Crystal record: Zn2Pt5Cu (I4/mmm)

Zn2Pt5Cu was built from Mg2Pt5Cu (I4/mmm; itself a constructed crystal) by replacing Mg by Zn.

The geometry is from r2SCAN (500 eV cutoff) under symmetry constraints. Values from PBEsol follow a separate relaxation.

Computing times, on virtual CPUs of a shared AMD EPYC server
Method | k-points | One run
r2SCAN | 9×9×9 | 79 s on 1 CPU
PBEsol | 9×9×9 | 48 s on 1 CPU
r2SCAN+SOC | 9×9×9 | 1.7 min on 2 CPUs
HSE06 | 7×7×7 | 48 s on 8 CPUs
One run is the wall time to compute the 8-atom cell from scratch, at fixed geometry with those k-points, plus any analysis of its bands, orbitals and charges, which differs between methods.

The resistivity is only the part that phonons cause in a perfect, ordered crystal, by the Boltzmann equation with harmonic phonons and no thermal expansion. In tests, half of 74 compounds measured 1.1 to 2 times r2SCAN's value, or 1.2 to 2.1 times PBEsol's, in part from their defects. A quarter measured more, carbides often several times as much, and a few about a third less than was computed. Spin-orbit coupling is left out, and can matter with Pt: in tests with Ta, W, Re, Ir and Pt, leaving it out put the resistivity 4 to 36% low. The mean over directions is the inverse of the mean conductivity, and is near a polycrystal's value.

data_Zn2Pt5Cu
_symmetry_space_group_name_H-M 'I4/mmm'
_symmetry_Int_Tables_number 139
_cell_length_a 5.548
_cell_length_b 5.548
_cell_length_c 7.469
_cell_angle_alpha 90
_cell_angle_beta 90
_cell_angle_gamma 90
loop_
_atom_site_label
_atom_site_fract_x
_atom_site_fract_y
_atom_site_fract_z
Zn1 0 0.5 0
Cu1 0 0 0.5
Pt1 0 0 0
Pt2 0.25 0.25 0.25

At 0 K, r2SCAN finds no imaginary vibration in a supercell of 64 atoms.

Property | r2SCAN | PBEsol
Formation energy (eV/atom) | −0.383 | −0.337
Volume per atom (Å³) | 14.37 | 14.15
Resistivity from phonons at 300 K (mean over directions), in μΩ cm | 11.2 | 10.5
Bulk modulus (GPa) | n/a | 231

It has no band gap in r2SCAN, and the states at the Fermi level are mainly Pt d. It has none in HSE06 either.